Relaxed surfaces of Zr3LiPt2N (Fd-3m)

Miller indices refer to the conventional cell with roughly a = 12.1 Å. A slab's termination, or an adsorbate's site, needn't be the most stable one. Unless it was free, the lattice is the bulk crystal's, which may come from another functional.

A (111) slab (8 Li, 8 N, 16 Pt and 24 Zr atoms), relaxed in r2SCAN with the first 21 atoms held:
56
Lattice="8.5252 0 0 -4.2626 7.383 0 0 0 28.0217" pbc="T T F"
Zr -2.131 4.277 11.436
Zr -3.755 7.09 11.436
Zr -0.507 7.09 11.436
Pt -0.686 2.065 13.001
Pt 4.949 2.065 13.001
Pt 2.131 6.945 13.001
Zr 2.131 1.816 13.176
Zr 0.507 4.629 13.176
Zr 3.755 4.629 13.176
Pt -2.131 6.153 13.561
Li 0 0 14.461
Li 4.263 0 14.461
Li -2.131 3.692 14.461
N 2.131 3.692 14.461
Pt 6.394 1.231 15.361
Zr 0.507 2.754 15.745
Zr 3.755 2.754 15.745
Zr 2.131 5.567 15.745
Pt 2.131 0.438 15.921
Pt -0.686 5.318 15.921
Pt 4.949 5.318 15.921
Li -0.101 2.403 7.362
Li 4.364 2.403 7.362
Li 2.131 6.269 7.362
N -2.131 6.153 7.817
Pt 2.131 3.692 8.45
Zr 2.131 0.589 8.763
Zr -0.556 5.243 8.763
Zr 4.818 5.243 8.763
Pt 4.992 0.421 9.117
Pt 7.795 0.421 9.117
Pt 6.394 2.849 9.117
Zr 0.509 2.755 10.49
Zr 3.754 2.755 10.49
Zr 2.131 5.565 10.49
N 2.131 1.228 10.97
N -0.002 4.923 10.97
N 4.265 4.923 10.97
Li 6.394 1.231 11.078
Zr 4.77 0.293 17.449
Zr 8.018 0.293 17.449
Zr 6.394 3.105 17.449
Li -2.131 6.153 17.865
N -0.017 2.451 17.971
N 4.28 2.451 17.971
N 2.131 6.172 17.971
Zr 2.131 1.785 18.412
Zr 0.48 4.645 18.412
Zr 3.783 4.645 18.412
Pt -2.131 4.497 19.8
Pt -3.565 6.98 19.8
Pt -0.698 6.98 19.8
Zr -0.518 2.162 20.086
Zr 4.781 2.162 20.086
Zr 2.131 6.751 20.086
Pt 2.131 3.692 20.362

A (110) slab (12 Li, 12 N, 24 Pt and 36 Zr atoms), relaxed in r2SCAN:
84
Lattice="8.5252 0 0 0 12.0564 0 0 0 29.16" pbc="T T F"
Pt 2.131 0.396 7.761
Pt 6.394 11.253 7.818
Li 6.394 8.549 8.203
N 6.394 2.793 8.441
Zr 4.794 1.553 8.744
Zr 7.994 1.553 8.744
Zr 0.452 10.583 8.749
Zr 3.81 10.583 8.749
Li 0.033 6.044 10.074
Li 4.23 6.044 10.074
N 0.012 0.011 10.336
N 4.251 0.011 10.336
Zr 6.394 3.758 10.269
Zr 2.131 8.391 10.345
Zr 2.131 0.832 10.382
Pt 4.923 8.624 10.443
Pt 7.865 8.624 10.443
Zr 6.394 11.281 10.383
Pt 0.724 3.437 10.492
Pt 3.538 3.437 10.492
Pt 6.394 6.56 11.717
Pt 2.131 5.521 11.751
Zr 4.774 1.539 11.966
Zr 8.014 1.539 11.966
Zr 0.509 10.605 12.004
Zr 3.754 10.605 12.004
N 6.394 3.048 12.434
N 2.131 9.08 12.432
Li 6.394 9.086 12.5
Li 2.131 3.033 12.554
Zr 4.768 4.572 12.922
Zr 8.02 4.572 12.922
Zr 0.508 7.548 12.921
Zr 3.755 7.548 12.921
Pt 2.131 0.533 13.151
Pt 6.394 11.61 13.169
Li 0.015 0.049 14.58
Li 4.248 0.049 14.58
Zr 6.394 2.287 14.58
Pt 0.656 2.571 14.58
Pt 3.606 2.571 14.58
Zr 2.131 5.292 14.58
N 0.001 6.065 14.58
N 4.262 6.065 14.58
Zr 6.394 6.845 14.58
Pt 4.935 9.555 14.58
Pt 7.853 9.555 14.58
Zr 2.131 9.824 14.58
Pt 2.131 0.533 16.009
Pt 6.394 11.61 15.991
Zr 4.768 4.572 16.238
Zr 8.02 4.572 16.238
Zr 0.508 7.548 16.239
Zr 3.755 7.548 16.239
Li 2.131 3.033 16.606
N 6.394 3.048 16.726
N 2.131 9.08 16.728
Li 6.394 9.086 16.66
Zr 4.774 1.539 17.194
Zr 8.014 1.539 17.194
Zr 0.509 10.605 17.156
Zr 3.754 10.605 17.156
Pt 2.131 5.521 17.409
Pt 6.394 6.56 17.443
Pt 0.724 3.437 18.668
Pt 3.538 3.437 18.668
Pt 4.923 8.624 18.717
Pt 7.865 8.624 18.717
N 0.012 0.011 18.824
N 4.251 0.011 18.824
Zr 2.131 0.832 18.778
Zr 2.131 8.391 18.815
Zr 6.394 11.281 18.777
Zr 6.394 3.758 18.891
Li 0.033 6.044 19.086
Li 4.23 6.044 19.086
Zr 4.794 1.553 20.416
Zr 7.994 1.553 20.416
Zr 0.452 10.583 20.411
Zr 3.81 10.583 20.411
N 6.394 2.793 20.719
Li 6.394 8.549 20.957
Pt 6.394 11.253 21.342
Pt 2.131 0.396 21.399

A (100) slab (8 Li, 8 N, 16 Pt and 24 Zr atoms), relaxed in r2SCAN with the first 23 atoms held:
56
Lattice="8.5252 0 0 0 8.5252 0 0 0 26.3388" pbc="T T F"
Zr 6.394 4.263 11.232
Pt 6.394 1.445 11.536
Pt 6.394 7.08 11.536
Li 0 0 12.021
Li 4.263 0 12.021
N 0 4.263 12.021
N 4.263 4.263 12.021
Pt 2.131 1.445 12.506
Pt 2.131 7.08 12.506
Zr 2.131 4.263 12.811
Zr 4.77 2.639 13.528
Zr 8.018 2.639 13.528
Zr 4.77 5.886 13.528
Zr 8.018 5.886 13.528
Zr 6.394 0 14.246
Pt 0.686 0 14.55
Pt 3.576 0 14.55
Li 2.131 2.131 15.035
N 6.394 2.131 15.035
Li 2.131 6.394 15.035
N 6.394 6.394 15.035
Pt 0.686 4.263 15.52
Pt 3.576 4.263 15.52
Zr 0.557 1.68 7.631
Zr 3.706 1.68 7.631
Zr 0.557 6.845 7.631
Zr 3.706 6.845 7.631
Zr 2.131 4.263 8.347
Pt 4.926 4.263 8.526
Pt 7.862 4.263 8.526
Li 6.394 2.115 8.914
Li 6.394 6.41 8.914
N 2.131 2.089 9.052
N 2.131 6.437 9.052
Pt 4.896 0 9.412
Pt 7.891 0 9.412
Zr 2.131 0 9.891
Zr 0.503 2.634 10.536
Zr 3.76 2.634 10.536
Zr 0.503 5.891 10.536
Zr 3.76 5.891 10.536
Zr 6.394 4.263 15.794
Zr 4.673 1.633 16.618
Zr 8.114 1.633 16.618
Zr 4.673 6.892 16.618
Zr 8.114 6.892 16.618
Pt 2.131 2.711 17.318
Pt 2.131 5.814 17.318
Zr 2.131 0 17.779
N 4.344 0 17.981
N 8.444 0 17.981
Pt 6.394 2.92 18.251
Pt 6.394 5.605 18.251
Li 0.257 4.263 18.521
Li 4.005 4.263 18.521
Zr 6.394 0 18.664

A (511) slab (20 Li, 20 N, 40 Pt and 60 Zr atoms), relaxed in r2SCAN with the first 55 atoms held:
140
Lattice="8.5252 0 0 -4.2626 22.1491 0 0 0 27.361" pbc="T T F"
Zr 0.507 19.2 11.712
Zr 3.755 19.2 11.712
Pt 2.131 1.259 11.841
N 0 4.102 12.141
N 4.263 4.102 12.141
Li -2.131 15.176 12.141
N 2.131 15.176 12.141
Pt 6.394 6.945 12.44
Zr 0.507 11.153 12.569
Zr 3.755 11.153 12.569
Zr 2.131 3.887 12.9
Zr 4.77 2.129 13.149
Zr 8.018 2.129 13.149
Zr 2.131 21.544 13.121
Pt 6.394 9.726 13.227
Pt -0.686 17.095 13.187
Pt 4.949 17.095 13.187
Li 0 8.203 13.301
Li 4.263 8.203 13.301
Li -2.131 19.278 13.301
N 2.131 19.278 13.301
Pt 2.131 6.681 13.374
Pt -3.576 21.461 13.414
Pt -0.686 21.461 13.414
Zr 0.507 14.278 13.453
Zr 3.755 14.278 13.453
Zr 2.131 17.012 13.48
Zr -2.131 12.52 13.701
Zr -0.507 5.254 14.033
Zr 4.77 5.254 14.033
Pt 2.131 9.462 14.161
Li 2.131 1.231 14.461
N 6.394 1.231 14.461
N 0 12.305 14.461
N 4.263 12.305 14.461
Pt -2.131 15.148 14.761
Zr 0.507 19.356 14.889
Zr 3.755 19.356 14.889
Zr 2.131 12.09 15.22
Zr 6.394 7.598 15.441
Pt 0.686 3.149 15.508
Pt 3.576 3.149 15.508
Zr -0.507 10.332 15.469
Zr 4.77 10.332 15.469
Pt -2.131 17.929 15.547
Li 2.131 5.332 15.621
N 6.394 5.332 15.621
Li 0 16.407 15.621
Li 4.263 16.407 15.621
Pt 0.686 7.515 15.734
Pt 3.576 7.515 15.734
Pt 2.131 14.884 15.694
Zr 4.77 0.332 15.773
Zr 8.018 0.332 15.773
Zr 6.394 3.066 15.801
Li 2.131 21.252 7.135
Zr -0.422 16.978 8.069
Zr 4.685 16.978 8.069
Li 6.394 2.842 8.164
Pt 2.131 12.751 8.207
Li -0.16 13.928 8.349
Li 4.422 13.928 8.349
Zr 2.131 4.98 8.581
Zr 0.562 7.705 8.584
Zr 3.701 7.705 8.584
Pt 2.131 15.57 8.558
Pt 4.827 0.545 8.784
Pt 7.961 0.545 8.784
Zr 2.131 0.799 8.761
N 2.131 2.891 8.794
Pt -0.765 5.207 8.932
Pt 5.028 5.207 8.932
Zr -3.798 20.11 8.854
Zr -0.465 20.11 8.854
Pt -2.131 12.277 8.998
Zr 2.131 18.271 9.163
Zr 0.41 11.044 9.398
Zr 3.853 11.044 9.398
Pt -2.131 15.313 9.485
N 2.131 6.948 9.848
Li 6.394 7.147 9.791
N -0.034 18.065 9.844
N 4.297 18.065 9.844
Pt 2.131 20.845 10.102
Zr 0.447 2.914 10.195
Zr 3.815 2.914 10.195
Zr -2.131 17.868 10.623
Zr 2.131 13.327 10.79
Zr 0.498 16.058 10.842
Zr 3.765 16.058 10.842
Pt 6.394 1.567 10.882
Pt -0.568 8.852 10.859
Pt 4.83 8.852 10.859
N 2.131 11.051 10.933
Li 6.394 10.95 11
Pt -2.131 20.63 10.976
Pt -0.672 13.267 11.106
Pt 4.934 13.267 11.106
Li -4.23 22.138 11.057
Li -0.032 22.138 11.057
Zr 0.527 6.068 11.159
Zr 3.736 6.068 11.159
Zr 2.131 8.834 11.16
Zr 6.394 4.342 11.39
Zr -2.131 20.637 16.036
Zr -0.468 13.515 16.454
Zr 4.73 13.515 16.454
Pt 2.131 17.719 16.571
N 6.394 9.435 16.797
N -0.027 20.492 16.78
N 4.289 20.492 16.78
Li 2.131 9.29 16.864
Pt 2.131 1.124 17.116
Zr -0.44 5.398 17.231
Zr 4.703 5.398 17.231
Zr 2.131 20.287 17.44
Pt 2.131 4.145 17.641
Pt 0.745 11.231 17.668
Pt 3.517 11.231 17.668
N -2.131 13.465 17.822
Pt 0.624 15.744 17.799
Pt 3.638 15.744 17.799
Zr -0.521 18.438 17.904
Zr 4.784 18.438 17.904
Pt 6.394 0.938 18.018
Zr -2.131 11.394 18.029
Zr -2.131 15.718 17.956
Zr -0.524 8.533 18.068
Zr 4.786 8.533 18.068
Li 0.163 2.533 18.315
Li 4.1 2.533 18.315
Pt 6.394 3.678 18.508
Li 2.131 13.539 18.503
Zr -3.857 21.634 18.526
Zr -0.406 21.634 18.526
Zr 2.131 6.466 18.691
N -2.131 17.592 18.831
N -0.053 6.694 19.045
N 4.316 6.694 19.045
Zr 6.394 6.324 19.606

A (331) slab (16 Li, 16 N, 32 Pt and 48 Zr atoms), relaxed in r2SCAN with the first 60 atoms held:
112
Lattice="8.5252 0 0 4.2626 18.5802 0 0 0 29.0049" pbc="T T F"
Li 2.131 4.401 11.737
N 6.394 4.401 11.737
Li 4.263 13.691 11.737
Li 8.525 13.691 11.737
Zr 4.77 5.984 11.885
Zr 8.018 5.984 11.885
Zr 10.656 11.525 12.247
Pt 4.949 11.229 12.317
Pt 7.839 11.229 12.317
Zr 4.77 18.464 12.28
Zr 8.018 18.464 12.28
Zr 6.394 8.592 12.938
Pt 2.131 2.096 12.985
Pt 10.656 14.494 13.032
N 4.263 7.823 13.119
N 8.525 7.823 13.119
N 6.394 17.113 13.119
Li 10.656 17.113 13.119
Pt 6.394 1.152 13.207
Zr 2.131 7.055 13.301
Pt 6.394 13.55 13.254
Pt 3.576 4.417 13.922
Pt 9.211 4.417 13.922
Zr 6.394 4.121 13.992
Zr 4.77 15.763 13.959
Zr 8.018 15.763 13.959
Zr 3.755 9.663 14.354
Zr 9.033 9.663 14.354
Li 4.263 1.956 14.502
Li 8.525 1.956 14.502
Li 6.394 11.246 14.502
N 10.656 11.246 14.502
Zr 3.755 12.829 14.651
Zr 9.033 12.829 14.651
Zr 4.77 6.729 15.046
Zr 8.018 6.729 15.046
Zr 6.394 18.371 15.013
Pt 9.211 18.075 15.083
Pt 12.102 18.075 15.083
Zr 10.656 15.437 15.704
Pt 2.131 2.76 15.798
Pt 6.394 8.942 15.75
Li 2.131 5.378 15.885
N 6.394 5.378 15.885
N 4.263 14.669 15.885
N 8.525 14.669 15.885
Pt 6.394 1.815 16.02
Pt 2.131 7.997 15.973
Zr 6.394 13.9 16.067
Zr 4.77 4.028 16.725
Zr 8.018 4.028 16.725
Pt 4.949 11.263 16.688
Pt 7.839 11.263 16.688
Zr 10.656 10.966 16.758
Zr 4.77 16.508 17.12
Zr 8.018 16.508 17.12
Li 4.263 8.801 17.268
Li 8.525 8.801 17.268
N 6.394 18.091 17.268
Li 10.656 18.091 17.268
Pt 2.131 0.782 7.766
Pt 6.394 0.041 7.94
Zr 4.73 2.104 8.501
Zr 8.058 2.104 8.501
Li 4.191 6.886 8.766
Li 8.597 6.886 8.766
Zr 4.731 17.761 9.169
Zr 8.057 17.761 9.169
Zr 6.394 4.646 9.543
Pt 3.575 4.364 9.663
Pt 9.213 4.364 9.663
Li 6.394 10.437 10.15
Zr 2.131 1.806 10.22
N 4.26 0.99 10.345
N 8.528 0.99 10.345
Pt 6.394 7.643 10.313
Zr 6.394 0.213 10.589
Pt 2.131 6.691 10.564
Zr 3.763 8.9 11.222
Zr 9.024 8.9 11.222
Zr 6.394 15.926 11.245
Pt 9.219 16.245 11.247
Pt 12.094 16.245 11.247
Zr 4.766 2.813 11.643
Zr 8.021 2.813 11.643
Zr 0.521 1.093 17.406
Zr 3.742 1.093 17.406
Pt 3.559 6.243 17.712
Pt 9.229 6.243 17.712
Zr 6.394 6.584 17.849
Zr 3.708 13.53 17.834
Zr 9.079 13.53 17.834
N 10.656 12.346 18.34
Pt 10.656 15.896 18.342
Zr 2.131 3.708 18.465
Pt 6.394 14.836 18.615
N 4.265 2.92 18.655
N 8.523 2.92 18.655
Zr 6.394 2.105 18.814
Li 6.394 11.938 18.811
Pt 9.235 18.146 19.254
Pt 12.078 18.146 19.254
Zr 6.394 17.814 19.561
N 6.394 6.072 19.846
Zr 4.792 4.787 19.873
Zr 7.996 4.787 19.873
Li 2.131 6.719 19.916
Zr 0.546 1.769 20.55
Zr 3.717 1.769 20.55
Pt 2.131 4.159 20.994
N 2.131 0.589 21.113
Pt 6.394 2.954 21.264

A (531) slab (20 Li, 20 N, 40 Pt and 60 Zr atoms), relaxed in r2SCAN with the first 66 atoms held:
140
Lattice="14.7661 0 0 -2.461 14.5595 0 0 0 27.3566" pbc="T T F"
Zr 8.321 7.943 11.483
Zr -1.523 11.628 11.507
Li 0 0 11.64
N 7.383 0 11.64
N -1.231 7.28 11.64
N 6.153 7.28 11.64
Pt 3.295 11.387 11.576
Pt 9.01 3.173 11.705
Zr 13.829 2.932 11.774
Zr 3.984 6.616 11.798
Zr 5.86 12.519 11.992
Pt 10.678 12.592 12.232
Zr 11.368 7.508 12.283
Zr 5.508 9.37 12.259
Pt 11.513 4.442 12.396
Pt 0 14.129 12.431
Zr 1.875 4.358 12.55
Li 3.692 1.872 12.659
Li 11.075 1.872 12.659
Li 2.461 9.152 12.659
N 9.844 9.152 12.659
Zr 3.047 13.945 12.768
Pt 4.922 4.174 12.888
Pt 8.175 13.861 12.923
Zr 8.321 10.796 13.035
Pt 9.01 5.711 13.087
Zr -0.586 8.934 13.06
Zr -0.938 5.784 13.327
Zr 8.321 0.812 13.545
Zr 0.938 11.687 13.521
Pt 13.139 0.571 13.614
N 0 3.744 13.678
Li 7.383 3.744 13.678
Pt 1.627 6.916 13.743
N -1.231 11.024 13.678
N 6.153 11.024 13.678
Zr 6.445 6.676 13.812
Zr 11.368 10.36 13.836
Zr 0.938 1.704 14.03
Pt 5.756 1.776 14.27
Zr 3.984 11.251 14.321
Zr -1.875 13.113 14.297
Pt 4.13 8.186 14.434
Pt 9.844 3.314 14.469
Zr 9.258 8.102 14.588
Li 3.692 5.616 14.697
Li 11.075 5.616 14.697
N 2.461 12.896 14.697
Li 9.844 12.896 14.697
Zr 12.891 3.13 14.806
Pt 12.305 7.918 14.926
Pt 3.253 3.046 14.961
Pt 1.627 9.455 15.125
Zr 6.797 12.678 15.098
Zr 0.938 14.54 15.073
Zr 6.445 9.528 15.364
Zr 10.782 0.872 15.558
Zr 0.938 4.556 15.583
N 1.231 0.208 15.716
N 8.614 0.208 15.716
Pt 5.756 4.315 15.652
Li 0 7.488 15.716
N 7.383 7.488 15.716
Zr -0.938 10.419 15.85
Pt 9.01 10.66 15.781
Zr 3.984 14.104 15.874
Pt 3.273 3.703 7.828
N 4.916 6.869 7.853
Zr 5.825 5.054 8.02
Zr 5.54 1.934 8.344
Li 1.421 9.289 8.55
Pt 0.131 6.847 8.559
Li 2.291 1.281 8.663
Zr 3.082 6.436 8.691
Zr 8.295 3.329 9.037
Pt 8.236 6.254 9.067
Zr 5.843 7.831 9.427
Li 4.754 10.763 9.44
Pt 6.397 12.745 9.356
Zr 0.823 4.145 9.465
N 6.161 3.508 9.677
N 13.492 3.732 9.658
Pt 10.589 7.53 9.731
Zr 4.027 13.835 9.826
Zr 11.583 2.836 9.901
N 12.334 10.669 9.899
Zr 13.254 8.868 9.965
Zr 12.913 5.714 10.192
Zr 3.946 3.734 10.296
Pt 3.301 8.783 10.345
Li 8.819 12.767 10.279
Li 1.204 12.666 10.426
Zr 9.323 0.612 10.474
Pt 4.184 0.736 10.463
Pt 7.365 10.37 10.45
Li 9.894 5.327 10.631
N 2.426 5.389 10.603
Zr 10.503 10.207 10.713
Pt 12.088 0.585 10.997
Zr 6.775 5.188 11.05
Zr 0.952 7.066 11.002
Pt 0.842 10.073 11.056
Pt 1.705 2.022 11.17
Zr 6.458 2.065 11.38
Zr 8.265 5.428 16.027
Pt 13.022 5.454 16.193
Zr 13.818 0.422 16.318
Zr 7.952 2.328 16.282
Pt 2.594 6.898 16.31
Pt 11.506 11.943 16.332
Zr 1.866 11.867 16.571
Li 4.87 2.142 16.802
N 12.321 2.076 16.76
Pt 10.575 6.71 16.889
Li 11.092 9.359 16.949
Zr 10.808 3.734 17.029
Zr 5.374 6.859 17.05
Pt 4.899 11.741 16.995
Pt 9.025 13.262 17.044
Li 3.437 9.292 17.114
Zr 1.837 1.826 17.159
Zr -0.952 13.27 17.362
Zr 8.245 8.226 17.529
Zr 3.181 4.762 17.623
N 1.212 3.79 17.689
N 8.637 3.938 17.686
Pt 1.679 14.384 17.687
Zr 6.461 14.2 17.823
Zr 13.91 3.34 17.89
Pt 5.894 9.36 17.977
Li 7.555 11.306 17.971
Pt 6.612 1.105 18.36
Zr 6.451 4.215 18.42
N 4.875 5.463 18.542
Zr 11.795 1.017 18.614
Pt -0.098 0.701 18.761
Zr 9.294 5.491 19.007
Li 3.652 13.049 19.047
Zr 8.89 2.418 19.288
Pt 11.385 3.472 19.601

A (211) slab (20 Li, 20 N, 40 Pt and 60 Zr atoms), relaxed in r2SCAN with the first 52 atoms held:
140
Lattice="8.5252 0 0 0 20.8824 0 0 0 27.3051" pbc="T T F"
Zr 0.507 1.284 11.484
Zr 3.755 1.284 11.484
Zr 0.507 16.946 11.484
Zr 3.755 16.946 11.484
Pt 0.686 8.421 11.588
Pt 3.576 8.421 11.588
Pt 6.394 15.382 11.63
Zr 6.394 3.025 11.836
Zr 6.394 8.245 11.836
N 2.131 0 12.422
Li 6.394 0 12.422
Pt 2.131 6.061 12.422
Li 2.131 10.441 12.422
N 6.394 10.441 12.422
Pt 2.131 14.821 12.422
Zr 6.394 12.637 13.008
Zr 6.394 17.858 13.008
Pt 6.394 5.501 13.214
Pt 0.686 12.461 13.256
Pt 3.576 12.461 13.256
Zr 0.507 3.936 13.36
Zr 3.755 3.936 13.36
Zr 0.507 19.598 13.36
Zr 3.755 19.598 13.36
Li 0 6.961 13.653
Li 4.263 6.961 13.653
N 0 17.402 13.653
N 4.263 17.402 13.653
Zr 4.77 9.985 13.945
Zr 8.018 9.985 13.945
Zr 4.77 15.206 13.945
Zr 8.018 15.206 13.945
Pt 4.949 1.46 14.049
Pt 7.839 1.46 14.049
Pt 2.131 8.421 14.091
Zr 2.131 1.284 14.297
Zr 2.131 16.946 14.297
N 2.131 3.48 14.883
Li 6.394 3.48 14.883
Pt 6.394 7.861 14.883
Li 2.131 13.922 14.883
N 6.394 13.922 14.883
Pt 6.394 19.982 14.883
Zr 2.131 5.676 15.469
Zr 2.131 10.897 15.469
Pt 4.949 5.501 15.717
Pt 7.839 5.501 15.717
Pt 2.131 19.422 15.675
Zr 4.77 12.637 15.821
Zr 8.018 12.637 15.821
Zr 4.77 17.858 15.821
Zr 8.018 17.858 15.821
Li 2.131 3.515 7.277
N 6.394 3.601 7.804
Pt 2.131 19.799 7.839
Zr 6.394 5.605 8.15
Zr 6.394 10.684 8.242
Li 4.433 0.019 8.405
Li 8.355 0.019 8.405
Zr 0.398 17.823 8.445
Zr 3.865 17.823 8.445
Pt 0.749 5.554 8.516
Pt 3.514 5.554 8.516
Pt 6.394 19.12 8.49
Zr 0.304 12.6 8.565
Zr 3.958 12.6 8.565
N 0.059 10.432 8.691
N 4.203 10.432 8.691
Zr 4.818 3.054 9.006
Zr 7.97 3.054 9.006
Zr 4.79 8.282 9.034
Zr 7.997 8.282 9.034
Pt 2.131 1.466 9.166
Pt 4.795 15.342 9.282
Pt 7.992 15.342 9.282
Zr 2.131 10.052 9.415
Zr 2.131 15.192 9.482
Pt 6.394 13.046 9.829
N 2.131 17.395 9.886
Li 2.131 7.034 9.96
N 6.394 6.991 9.959
Li 6.394 17.291 9.976
Pt 6.394 0.898 10.103
Zr 2.131 3.914 10.523
Zr 2.131 19.599 10.493
Pt 2.131 12.505 10.656
Pt 4.897 19.416 10.766
Pt 7.891 19.416 10.766
Zr 4.766 5.693 10.917
Zr 8.021 5.693 10.917
Zr 4.75 10.899 10.975
Zr 8.038 10.899 10.975
N 0.004 3.488 11.177
N 4.259 3.488 11.177
Li 4.272 13.902 11.249
Li 8.516 13.902 11.249
Li 4.28 0.021 16.083
Li 8.508 0.021 16.083
N 0.013 10.431 16.133
N 4.25 10.431 16.133
Zr 0.479 3.002 16.349
Zr 3.783 3.002 16.349
Zr 0.496 8.215 16.353
Zr 3.766 8.215 16.353
Pt 6.394 1.509 16.508
Pt 0.644 15.392 16.523
Pt 3.618 15.392 16.523
Zr 6.394 9.993 16.764
Zr 6.394 15.197 16.806
N 2.131 6.969 17.321
Pt 2.131 12.956 17.328
Li 6.394 6.905 17.393
N 6.394 17.372 17.399
Li 2.131 17.509 17.351
Pt 2.131 0.879 17.501
Zr 6.394 3.858 17.889
Pt 0.551 19.435 17.994
Pt 3.712 19.435 17.994
Pt 6.394 12.474 18.112
Zr 6.394 19.613 18.133
Zr 0.483 10.868 18.234
Zr 3.779 10.868 18.234
Zr 0.541 5.65 18.267
Zr 3.722 5.65 18.267
N 4.298 3.505 18.625
N 8.49 3.505 18.625
Zr 4.733 1.281 18.83
Zr 8.055 1.281 18.83
Pt 4.946 8.434 18.816
Pt 7.842 8.434 18.816
Pt 2.131 15.656 18.822
Zr 4.665 16.954 18.849
Zr 8.122 16.954 18.849
Li 0.176 13.91 18.889
Li 4.087 13.91 18.889
Zr 2.131 3.176 19.042
Zr 2.131 8.276 19.09
Pt 6.394 14.967 19.45
N 6.394 0.338 19.527
Li 2.131 19.999 19.961

A (511) slab (20 Li, 20 N, 40 Pt and 60 Zr atoms), relaxed in r2SCAN with the first 40 atoms held:
140
Lattice="8.5252 0 0 -4.2626 22.1491 0 0 0 26.6013" pbc="T T F"
Zr 2.131 18.262 11.381
Zr 0.507 10.996 11.712
Zr 3.755 10.996 11.712
Pt -2.131 15.204 11.841
N 2.131 6.973 12.141
Li 6.394 6.973 12.141
N 0 18.047 12.141
N 4.263 18.047 12.141
Pt 2.131 20.89 12.44
Zr 0.507 2.949 12.569
Zr 3.755 2.949 12.569
Zr -2.131 17.833 12.9
Zr 2.131 13.34 13.121
Zr 0.507 16.075 13.149
Zr 3.755 16.075 13.149
Pt 6.394 1.523 13.227
Pt -0.686 8.892 13.187
Pt 4.949 8.892 13.187
Li 0 0 13.301
Li 4.263 0 13.301
Li -2.131 11.075 13.301
N 2.131 11.075 13.301
Pt -0.686 13.257 13.414
Pt 4.949 13.257 13.414
Pt -2.131 20.626 13.374
Zr 0.507 6.074 13.453
Zr 3.755 6.074 13.453
Zr 2.131 8.809 13.48
Zr 6.394 4.317 13.701
Zr 0.507 19.2 14.033
Zr 3.755 19.2 14.033
Pt 2.131 1.259 14.161
N 0 4.102 14.461
N 4.263 4.102 14.461
Li -2.131 15.176 14.461
N 2.131 15.176 14.461
Pt 6.394 6.945 14.761
Zr 0.507 11.153 14.889
Zr 3.755 11.153 14.889
Zr 2.131 3.887 15.22
N -0.164 1.359 7.77
N 4.425 1.36 7.77
Zr -0.443 8.788 8.066
Zr 4.706 8.788 8.066
Li 2.131 16.749 8.127
Pt 2.131 4.703 8.2
Li -0.232 5.702 8.303
Li 4.494 5.702 8.303
Zr 6.393 1.506 8.448
Zr -3.707 21.764 8.468
Zr -0.557 21.765 8.467
Pt 2.131 7.421 8.552
Zr -2.131 18.946 8.606
Zr -0.446 11.908 8.818
Zr 4.708 11.908 8.818
Pt 0.561 14.522 8.8
Pt 3.701 14.521 8.799
Zr -2.132 14.718 8.819
N -2.132 16.834 8.8
Pt 0.748 19.093 8.946
Pt 3.513 19.093 8.946
Zr 0.52 2.766 9.139
Zr 3.742 2.766 9.139
Pt 6.394 4.018 9.094
Zr 2.131 10.077 9.181
Pt 6.394 7.111 9.516
N -0.036 9.874 9.847
N 4.299 9.874 9.847
Li 2.131 20.97 9.838
N -2.132 20.858 9.855
Pt 2.131 12.653 10.108
Zr -0.456 16.86 10.192
Zr 4.718 16.859 10.192
Zr 6.394 9.682 10.614
Zr 2.131 5.091 10.799
Zr 0.495 7.849 10.837
Zr 3.767 7.849 10.837
Pt 4.904 0.645 10.918
Pt 7.883 0.645 10.918
Pt 2.131 15.499 10.908
N 2.131 2.865 10.954
Pt -2.131 12.426 10.954
Li -0.036 13.929 11.048
Li 4.298 13.929 11.048
Zr 2.131 0.64 11.079
Li 6.394 2.821 11.107
Pt -0.662 5.12 11.119
Pt 4.924 5.12 11.119
Zr -3.747 20.038 11.154
Zr -0.516 20.038 11.154
Zr 4.782 2.141 15.45
Zr 8.005 2.14 15.449
Zr 2.131 21.539 15.407
Pt 6.394 9.825 15.485
Pt -0.675 17.046 15.503
Pt 4.937 17.046 15.502
Li -2.131 19.296 15.484
Pt 2.131 6.658 15.643
Li -0.093 8.229 15.586
Li 4.356 8.229 15.586
N 2.131 19.32 15.645
Zr 0.493 14.307 15.742
Zr 3.77 14.307 15.742
Pt -3.586 21.491 15.738
Pt -0.676 21.491 15.738
Zr 2.131 17.049 15.81
Zr -2.131 12.453 16.032
Zr -0.496 5.34 16.464
Zr 4.758 5.34 16.464
Pt 2.131 9.471 16.53
N 6.394 1.22 16.74
Li 2.131 1.197 16.773
N -0.024 12.276 16.774
N 4.287 12.276 16.774
Pt -2.131 15.034 17.099
Zr 0.531 19.368 17.291
Zr 3.732 19.368 17.291
Zr 2.131 12.026 17.423
Pt -2.131 18.195 17.583
Pt 0.733 3.029 17.656
Pt 3.529 3.029 17.656
Pt 0.6 7.545 17.788
Pt 3.663 7.546 17.788
Zr -0.545 10.168 17.841
Zr 4.808 10.168 17.841
N 6.394 5.225 17.871
Zr 6.394 3.146 18.024
Pt 2.131 14.736 18.034
Zr -2.131 20.688 18.027
Zr 4.843 0.374 18.056
Zr 7.945 0.374 18.056
Li -0.198 16.464 18.27
Li 4.461 16.464 18.27
Li 2.131 5.352 18.433
Zr 6.394 7.37 18.376
Pt 2.131 17.515 18.409
Zr -0.373 13.391 18.517
Zr 4.635 13.391 18.517
N 6.394 9.378 18.833
Li 2.131 9.028 19.417
